Relaxed surfaces of TePdKRbO5 (P21/m)

Miller indices refer to the conventional cell with roughly a = 6.0 Å, b = 7.7 Å, c = 6.4 Å, beta = 112.8°. A slab's termination, or an adsorbate's site, needn't be the most stable one. Unless it was free, the lattice is the bulk crystal's, which may come from another functional.

A (231) slab (14 K, 70 O, 14 Pd, 14 Rb and 14 Te atoms), relaxed in r2SCAN with the first 58 atoms held:
126
Lattice="10.2473 0 0 3.167 15.9752 0 0 0 29.5902" pbc="T T F"
Rb 5.911 7.508 12.135
O 2.068 3.87 12.3
O 3.791 11.698 12.336
O 6.324 10.684 12.384
K 7.123 15.117 12.476
Te 2.567 5.703 12.624
Pd 4.15 13.69 12.624
K 11.425 12.263 12.772
O 9.057 0.721 12.863
O 3.065 7.536 12.948
O 4.51 15.683 12.912
Rb 9.47 3.898 13.113
O 6.287 0.812 13.37
O 8.025 12.764 13.371
Pd 6.407 2.851 13.451
O 6.527 4.891 13.531
O 7.956 8.914 13.53
Te 7.991 10.839 13.451
Rb 3.344 1.805 13.789
O 3.757 4.982 14.038
O 1.224 5.995 13.99
O 12.916 14.142 13.954
K 4.557 9.415 14.13
Te 0 0 14.278
Pd 1.584 7.988 14.278
K 8.858 6.56 14.426
O 9.657 10.994 14.517
O 0.499 1.833 14.602
O 12.19 9.98 14.566
Rb 10.07 14.17 14.767
O 5.458 7.061 15.025
O 6.887 11.084 15.024
Te 5.424 5.136 15.105
Pd 7.007 13.124 15.105
O 5.39 3.211 15.184
O 7.128 15.164 15.185
Rb 3.945 12.078 15.443
O 8.905 0.293 15.644
O 10.349 8.44 15.608
O 4.358 15.254 15.692
K 1.99 3.712 15.784
Pd 9.264 2.285 15.932
Te 10.848 10.273 15.932
K 6.291 0.858 16.08
O 9.623 4.277 16.22
O 7.09 5.291 16.171
O 11.346 12.105 16.256
Rb 7.503 8.468 16.421
O 2.891 1.359 16.679
O 4.32 5.381 16.678
Pd 4.441 7.421 16.759
O 4.561 9.461 16.839
O 5.99 13.484 16.838
Te 6.024 15.409 16.759
Rb 1.378 6.375 17.097
O 7.782 2.737 17.262
O 12.038 9.551 17.346
O 9.505 10.565 17.298
O 5.797 1.047 7.941
Rb 7.879 2.749 8.445
Rb 5.019 13.886 8.443
O 10.863 6.102 8.624
O 7.864 6.309 8.887
K 7.274 8.951 8.901
O 6.946 15.427 9.021
Te 4.674 1.024 9.372
O 4.891 2.967 9.535
O 6.281 11.505 9.495
Pd 2.27 5.805 9.645
Te 9.404 6.213 9.892
O 9.68 8.176 9.966
O 8.549 0.458 10.24
Rb 8.585 13.211 10.197
O 9.38 4.395 10.287
O 3.217 1.487 10.642
O 4.487 9.724 10.553
K 6.52 4.706 10.736
O 5.757 0.241 10.753
K 0.574 1.974 10.909
Pd 3.516 3.417 10.87
Rb 1.829 9.153 10.959
Te 5.231 11.335 11.019
Pd 12.673 14.743 10.955
O 3.795 5.467 11.052
O 1.312 6.355 11.228
O 5.447 13.274 11.203
O 7.351 2.471 11.695
O 8.644 6.611 11.672
Pd 8.881 8.582 11.736
Te 7.417 0.566 11.806
O 9.032 10.654 11.842
O 10.715 14.623 11.877
Te 8.289 4.563 17.589
Pd 9.9 12.537 17.669
O 7.76 15.709 17.734
O 8.765 6.436 17.896
K 6.853 11.143 17.896
O 10.185 14.488 17.883
Rb 4.738 3.273 18.304
O 4.943 15.515 18.327
K 12.378 15.865 18.269
Pd 1.76 1.552 18.378
O 1.803 3.491 18.387
Te 3.373 9.689 18.412
O 3.626 7.768 18.504
O 4.107 11.365 18.594
O 6.931 4.905 18.927
O 9.441 4.049 19.069
Pd 7.265 6.888 19.135
O 8.518 13.042 19.14
Te 8.763 14.95 19.149
O 7.375 8.71 19.34
K 10.099 8.989 19.388
O 6.675 0.294 19.838
O 0.499 1.795 19.854
Rb 5.313 13.354 19.928
O 2.503 9.572 20.036
Te 0.89 3.785 20.106
O 1.416 5.54 20.119
Pd 3.297 1.201 20.379
O 7.315 15.265 20.361
Rb 7.72 2.732 20.698
O 2.611 2.988 20.923
K 3.128 7.112 20.913
O 10.183 3.651 21.695
K 1.055 1.637 22.554

A (32-2) slab (14 K, 70 O, 14 Pd, 14 Rb and 14 Te atoms), relaxed in r2SCAN with the first 44 atoms held:
126
Lattice="10.0199 0 0 0.5938 15.6209 0 0 0 28.0089" pbc="T T F"
O 6.337 14.106 11.892
Rb 6.891 9.517 12.09
O 6.515 6.583 12.173
Te 0 0 12.275
Te 0.297 7.81 12.275
O 4.099 9.038 12.376
Rb 3.723 6.104 12.459
O 4.277 1.515 12.657
K 3.857 13.803 12.847
O 1.8 0.557 12.898
O 2.397 3.309 12.962
Pd 6.619 4.787 13.14
O 2.938 11.267 13.106
Pd 6.916 12.597 13.14
O 0.874 13.927 13.173
O 0.822 6.264 13.318
O 1.419 9.017 13.381
K 9.975 11.392 13.432
O 8.962 8.059 13.622
Rb 9.516 3.47 13.82
O 9.14 0.535 13.903
Te 2.922 1.763 14.004
Te 3.219 9.574 14.004
O 6.724 2.991 14.106
Rb 6.348 0.056 14.189
O 7.496 11.088 14.387
K 6.482 7.756 14.577
O 5.019 10.13 14.628
O 5.616 12.883 14.691
O 5.563 5.22 14.836
Pd 9.541 6.55 14.869
O 3.499 7.88 14.903
Pd 9.838 14.36 14.869
O 3.447 0.217 15.047
O 4.044 2.97 15.11
K 2.581 5.344 15.162
O 1.567 2.012 15.352
Rb 2.715 13.043 15.55
O 2.339 10.109 15.633
Te 5.844 3.526 15.734
Te 6.141 11.337 15.734
O 9.943 12.565 15.836
Rb 9.566 9.63 15.919
O 10.121 5.041 16.117
K 0.633 12.473 7.284
O 0.397 0.077 7.807
Rb 0.493 5.513 7.937
O 2.762 11.638 8.142
O 1.921 7.803 8.361
Rb 7.658 2.812 8.487
Pd 9.319 15.302 8.59
O 0.347 2.817 8.724
O 10.12 10.19 8.659
Te 4.455 12.035 8.761
Te 4.34 4.28 8.967
O 8.064 5.361 8.97
K 7.619 10.242 9.129
O 9.156 13.465 9.265
O 6.556 12.813 9.405
Pd 0.425 1.14 9.54
Pd 0.897 8.79 9.452
O 7.488 15.412 9.454
K 4.194 8.006 9.733
O 4.94 10.417 9.667
O 4.882 2.65 9.757
O 6.944 7.807 9.833
O 5.324 5.543 9.872
Rb 4.38 15.493 9.993
O 2.848 4.364 10.086
Te 7.431 6.168 10.509
O 3.848 12.655 10.478
Te 7.683 13.783 10.534
Rb 1.113 12.109 10.611
O 1.449 15.082 10.647
K 0.428 4.274 11.001
O 1.646 7.525 10.956
O 9.204 6.598 11.156
O 9.796 9.304 11.192
O 9.761 1.724 11.429
Pd 3.596 2.93 11.417
O 7.545 4.397 11.417
Pd 3.971 10.834 11.427
K 6.878 1.823 11.593
O 8.205 12.267 11.617
O 8.83 15.017 11.681
O 7.612 4.116 16.305
K 8.938 1.697 16.454
O 6.157 1.802 16.52
O 8.369 6.847 16.456
Pd 2.205 0.585 16.587
Pd 2.481 8.331 16.584
O 8.898 14.789 16.635
O 7.282 12.606 16.817
O 6.655 9.902 16.89
K 5.89 14.803 16.918
O 4.747 11.711 17.005
O 5.017 3.959 17.41
Rb 5.481 7.097 17.372
Te 9.043 13.058 17.436
Te 8.736 5.185 17.516
O 2.748 6.626 17.593
O 3.508 14.785 18
Rb 2.078 3.598 18.055
O 1.325 8.695 18.107
O 1.041 13.519 18.097
O 0.833 0.819 18.218
O 9.311 3.622 18.317
O 9.358 11.337 18.256
Pd 5.371 2.123 18.407
K 2.32 11.085 18.371
Pd 5.623 10.77 18.595
O 7.444 5.756 18.72
O 10.118 6.196 18.804
K 8.595 8.384 18.765
O 6.29 0.659 18.962
Te 1.955 14.844 19.035
Te 1.771 6.949 19.218
O 8.394 13.549 19.176
Pd 7.842 11.625 19.636
O 4.18 2.623 19.653
O 6.899 9.967 19.804
O 4.586 11.763 19.77
Rb 8.572 1.81 19.961
K 5.228 4.981 19.971
O 2.68 5.548 20.052
Rb 5.738 14.213 20.208

A (32-2) slab (14 K, 70 O, 14 Pd, 14 Rb and 14 Te atoms), relaxed in r2SCAN with the first 44 atoms held:
126
Lattice="10.0199 0 0 0.5938 15.6209 0 0 0 28.0089" pbc="T T F"
O 6.337 14.106 11.892
Rb 6.891 9.517 12.09
O 6.515 6.583 12.173
Te 0 0 12.275
Te 0.297 7.81 12.275
O 4.099 9.038 12.376
Rb 3.723 6.104 12.459
O 4.277 1.515 12.657
K 3.857 13.803 12.847
O 1.8 0.557 12.898
O 2.397 3.309 12.962
Pd 6.619 4.787 13.14
O 2.938 11.267 13.106
Pd 6.916 12.597 13.14
O 0.874 13.927 13.173
O 0.822 6.264 13.318
O 1.419 9.017 13.381
K 9.975 11.392 13.432
O 8.962 8.059 13.622
Rb 9.516 3.47 13.82
O 9.14 0.535 13.903
Te 2.922 1.763 14.004
Te 3.219 9.574 14.004
O 6.724 2.991 14.106
Rb 6.348 0.056 14.189
O 7.496 11.088 14.387
K 6.482 7.756 14.577
O 5.019 10.13 14.628
O 5.616 12.883 14.691
O 5.563 5.22 14.836
Pd 9.541 6.55 14.869
O 3.499 7.88 14.903
Pd 9.838 14.36 14.869
O 3.447 0.217 15.047
O 4.044 2.97 15.11
K 2.581 5.344 15.162
O 1.567 2.012 15.352
Rb 2.715 13.043 15.55
O 2.339 10.109 15.633
Te 5.844 3.526 15.734
Te 6.141 11.337 15.734
O 9.943 12.565 15.836
Rb 9.566 9.63 15.919
O 10.121 5.041 16.117
K 0.661 12.553 7.325
Rb 0.49 5.517 7.955
O 2.774 11.613 8.142
O 1.039 15.454 8.054
O 1.921 7.803 8.357
Rb 7.563 2.814 8.513
Pd 9.212 15.324 8.54
O 0.241 2.771 8.708
O 10.145 10.203 8.666
Te 4.462 12.03 8.765
Te 4.31 4.288 8.964
O 8.067 5.357 8.975
K 7.644 10.272 9.144
O 9.119 13.457 9.243
O 6.526 12.824 9.41
Pd 0.505 1.122 9.513
Pd 0.907 8.796 9.457
O 7.424 15.435 9.465
O 4.855 2.654 9.745
K 4.2 8.01 9.724
O 4.955 10.418 9.679
O 6.95 7.808 9.831
O 5.317 5.542 9.855
Rb 4.394 15.48 10.011
O 2.829 4.373 10.097
Te 7.433 6.169 10.51
O 3.843 12.646 10.481
Te 7.678 13.792 10.524
Rb 1.103 12.145 10.611
O 1.49 15.073 10.686
K 0.409 4.256 10.989
O 1.646 7.524 10.955
O 9.206 6.593 11.157
O 9.795 9.304 11.191
O 9.772 1.711 11.401
Pd 3.585 2.928 11.415
O 7.541 4.396 11.417
Pd 3.97 10.833 11.429
K 6.869 1.818 11.599
O 8.194 12.27 11.611
O 8.831 15.026 11.668
O 7.613 4.121 16.299
K 8.937 1.697 16.459
O 6.163 1.805 16.517
O 8.37 6.848 16.453
Pd 2.203 0.583 16.586
Pd 2.479 8.331 16.584
O 8.896 14.788 16.633
O 7.282 12.606 16.812
O 6.655 9.9 16.886
K 5.893 14.808 16.927
O 4.746 11.709 17.002
O 5.013 3.965 17.403
Rb 5.476 7.092 17.372
Te 9.042 13.058 17.437
Te 8.736 5.184 17.516
O 2.744 6.626 17.593
O 3.504 14.782 17.995
Rb 2.082 3.592 18.067
O 1.32 8.696 18.103
O 1.038 13.518 18.097
O 0.831 0.818 18.215
O 9.31 3.621 18.316
O 9.354 11.336 18.255
Pd 5.37 2.126 18.404
K 2.318 11.085 18.376
Pd 5.621 10.768 18.593
O 7.441 5.757 18.716
O 10.112 6.193 18.805
K 8.59 8.385 18.765
O 6.278 0.653 18.97
Te 1.954 14.844 19.034
Te 1.766 6.95 19.219
O 8.391 13.55 19.174
Pd 7.837 11.626 19.635
O 4.187 2.62 19.668
O 6.895 9.967 19.805
O 4.586 11.763 19.769
Rb 8.555 1.806 19.959
K 5.225 4.978 19.972
O 2.675 5.55 20.053
Rb 5.734 14.217 20.224
